Relaxed structures: Fm-3m Au(110) on C2/m AlWO4(20-1)

6 cells of Au(110) on 2 of AlWO4(20-1), with [1-10] along [010]; the film is strained by +2.1% and −1.8% in the plane and −0.4% along its normal. The learned potential PET-MAD placed the film on the substrate, for up to three pairs of terminations. DFT then relaxed up to 6 Å on each side of the interface, with the rest of the substrate held and the rest of the film rigid, and the same atoms of each slab alone.

The interface (Al28Au48O112W28), relaxed in r2SCAN+rVV10:
216
Lattice="5.7096 0 0 0 12.6005 0 0 0 48" pbc="T T F"
O 0.003 0.028 6.753
O 2.857 6.328 6.753
O -0.001 6.24 7.004
O 2.854 12.54 7.004
O 1.408 1.936 8.129
O 4.301 1.933 8.128
O 1.464 4.305 8.123
O 4.245 4.303 8.123
W 1.528 6.264 8.146
W 4.185 6.264 8.142
O 1.446 8.233 8.128
O 4.263 8.236 8.129
O 1.391 10.604 8.123
O 4.318 10.605 8.123
W 1.33 12.564 8.142
W 4.383 12.565 8.146
Al 0 3.148 8.329
Al 2.855 9.448 8.329
Al 2.855 3.077 8.489
Al 0 9.378 8.489
O 0 6.297 9.499
O 2.855 12.597 9.499
O 2.853 6.253 9.624
O 5.708 12.553 9.624
O 5.707 3.159 10.101
O 2.853 9.459 10.101
O 2.856 3.108 10.274
O 0.001 9.408 10.274
Al 2.854 0.025 11.425
Al 5.709 6.325 11.425
O 1.387 1.226 11.517
O 4.321 1.225 11.517
O 1.399 5.04 11.52
O 4.31 5.04 11.521
O 1.466 7.525 11.517
O 4.242 7.527 11.517
O 1.456 11.34 11.521
O 4.254 11.34 11.52
W 1.299 3.134 11.588
W 4.411 3.133 11.587
Al 2.854 6.242 11.631
W 1.556 9.433 11.587
W 4.154 9.434 11.588
Al 5.709 12.543 11.631
O 2.855 3.146 12.866
O 0 9.446 12.866
O 0 3.112 13.055
O 2.855 9.412 13.055
O 2.855 0.006 13.356
O 0 6.307 13.356
O 2.855 6.273 13.545
O 0 12.573 13.545
Al 2.855 3.166 14.739
Al 0 9.466 14.739
O 1.448 1.886 14.848
O 4.261 1.886 14.848
O 1.407 4.386 14.838
O 4.303 4.386 14.838
W 1.302 6.286 14.843
W 4.407 6.286 14.843
O 1.407 8.186 14.848
O 4.303 8.186 14.848
O 1.448 10.686 14.838
O 4.261 10.686 14.838
W 1.552 12.586 14.843
W 4.157 12.586 14.843
Al 0 3.106 14.947
Al 2.855 9.406 14.947
O 0 -0.001 16.142
O 2.855 6.3 16.142
O 0 6.266 16.33
O 2.855 12.566 16.33
O 2.855 3.16 16.631
O 0 9.46 16.631
O 0 3.126 16.82
O 2.855 9.426 16.82
Al 0 0.02 18.015
Al 2.855 6.32 18.015
O 1.448 1.239 18.113
O 4.261 1.239 18.113
W 1.552 3.14 18.118
W 4.157 3.14 18.118
O 1.448 5.04 18.123
O 4.261 5.04 18.123
O 1.407 7.54 18.113
O 4.303 7.54 18.113
W 1.302 9.44 18.118
W 4.407 9.44 18.118
O 1.407 11.34 18.123
O 4.303 11.34 18.123
Al 0 6.26 18.222
Al 2.855 12.56 18.222
O 0 3.153 19.417
O 2.855 9.453 19.417
O 2.855 3.119 19.605
O 0 9.419 19.605
O 0 0.014 19.907
O 2.855 6.314 19.907
O 0 6.28 20.095
O 2.855 12.58 20.095
Al 0 3.173 21.29
Al 2.855 9.473 21.29
O 1.407 1.893 21.398
O 4.303 1.893 21.398
O 1.448 4.393 21.389
O 4.261 4.393 21.389
W 1.552 6.293 21.394
W 4.157 6.293 21.394
O 1.448 8.194 21.398
O 4.261 8.194 21.398
O 1.407 10.693 21.389
O 4.303 10.693 21.389
W 1.302 12.593 21.394
W 4.407 12.593 21.394
Al 2.855 3.113 21.497
Al 0 9.413 21.497
O 2.855 0.006 22.692
O 0 6.307 22.692
O 2.855 6.273 22.881
O 0 12.573 22.881
O 0 3.167 23.182
O 2.855 9.467 23.182
O 2.855 3.133 23.37
O 0 9.433 23.37
Al 2.854 0.029 24.589
W 1.299 3.148 24.65
W 4.411 3.148 24.65
Al 0 6.332 24.588
O 1.407 1.249 24.68
O 4.302 1.249 24.68
O 1.403 5.046 24.692
O 4.306 5.046 24.692
O 1.448 7.544 24.693
O 4.261 7.544 24.693
W 1.561 9.448 24.668
W 4.148 9.448 24.668
O 1.451 11.351 24.703
O 4.258 11.351 24.703
Al 2.854 6.267 24.798
Al 0 12.566 24.799
O 2.855 3.168 25.957
O 0 9.466 25.968
O 0 3.116 26.14
O 2.854 9.421 26.18
O 2.854 0.041 26.518
O 5.709 6.3 26.516
O 5.709 0.013 26.691
O 2.854 6.268 26.692
Al 2.854 3.192 27.761
Al 5.709 9.489 27.777
Al 5.709 3.113 27.927
W 1.554 0 28.019
W 4.154 0 28.019
W 1.301 6.309 28.018
W 4.407 6.309 28.018
Al 2.854 9.42 28.047
O 1.468 1.962 28.099
O 4.24 1.962 28.099
O 1.403 4.347 28.088
O 4.304 4.347 28.088
O 1.379 8.238 28.07
O 4.329 8.238 28.07
O 1.428 10.671 28.063
O 4.28 10.671 28.064
O 5.708 0.074 29.24
O 2.854 6.28 29.241
O 5.708 6.245 29.486
O 2.853 12.592 29.493
Au 2.845 9.453 30.928
Au 5.7 9.453 31.071
Au 5.702 0.966 31.343
Au 2.848 5.34 31.342
Au 2.848 1.002 31.443
Au 5.702 5.304 31.454
Au 1.42 3.151 32.492
Au 4.273 3.152 32.492
Au 1.429 7.485 32.56
Au 4.262 7.485 32.561
Au 1.418 11.424 32.563
Au 4.273 11.424 32.563
Au 2.842 1.057 34.13
Au 5.697 1.062 34.07
Au 5.697 5.241 34.135
Au 2.842 5.251 34.069
Au 5.699 9.445 34.085
Au 2.844 9.462 34.066
Au 1.416 3.152 35.496
Au 4.267 3.152 35.496
Au 1.42 7.356 35.485
Au 4.264 7.356 35.485
Au 1.411 11.551 35.486
Au 4.273 11.551 35.486
Au 2.843 1.052 36.953
Au 5.698 1.052 36.953
Au 2.843 5.252 36.953
Au 5.698 5.252 36.953
Au 2.843 9.452 36.953
Au 5.698 9.452 36.953
Au 1.42 3.15 38.352
Au 4.275 3.15 38.352
Au 1.42 7.35 38.352
Au 4.275 7.35 38.352
Au 1.42 11.55 38.352
Au 4.275 11.55 38.352
Au 2.848 1.047 39.946
Au 5.702 1.047 39.946
Au 2.848 5.247 39.946
Au 5.702 5.247 39.946
Au 2.848 9.447 39.946
Au 5.702 9.447 39.946
Au 1.422 3.147 41.184
Au 4.277 3.147 41.184
Au 1.422 7.347 41.184
Au 4.277 7.347 41.184
Au 1.422 11.547 41.184
Au 4.277 11.547 41.184

The strained slab of Fm-3m Au(110) alone (Au48), relaxed in r2SCAN+rVV10:
48
Lattice="5.7096 0 0 0 12.6005 0 0 0 23.04" pbc="T T F"
Au 2.823 1.054 6.605
Au 5.677 1.054 6.605
Au 2.821 5.253 6.607
Au 5.676 5.252 6.607
Au 2.82 9.454 6.606
Au 5.675 9.455 6.606
Au 1.396 3.153 7.833
Au 4.251 3.153 7.834
Au 1.393 7.354 7.831
Au 4.248 7.354 7.831
Au 1.395 11.555 7.831
Au 4.25 11.554 7.832
Au 2.829 1.054 9.412
Au 5.684 1.051 9.412
Au 2.832 5.252 9.413
Au 5.687 5.255 9.412
Au 2.83 9.454 9.412
Au 5.685 9.453 9.412
Au 1.407 3.153 10.795
Au 4.262 3.153 10.796
Au 1.408 7.353 10.795
Au 4.262 7.354 10.795
Au 1.406 11.553 10.795
Au 4.26 11.554 10.795
Au 2.838 1.054 12.265
Au 5.693 1.054 12.265
Au 2.838 5.254 12.265
Au 5.693 5.254 12.265
Au 2.838 9.454 12.265
Au 5.693 9.454 12.265
Au 1.415 3.151 13.664
Au 4.27 3.151 13.664
Au 1.415 7.351 13.664
Au 4.27 7.351 13.664
Au 1.415 11.552 13.664
Au 4.27 11.552 13.664
Au 2.843 1.049 15.258
Au 5.698 1.049 15.258
Au 2.843 5.249 15.258
Au 5.698 5.249 15.258
Au 2.843 9.449 15.258
Au 5.698 9.449 15.258
Au 1.417 3.148 16.496
Au 4.272 3.148 16.496
Au 1.417 7.349 16.496
Au 4.272 7.349 16.496
Au 1.417 11.549 16.496
Au 4.272 11.549 16.496
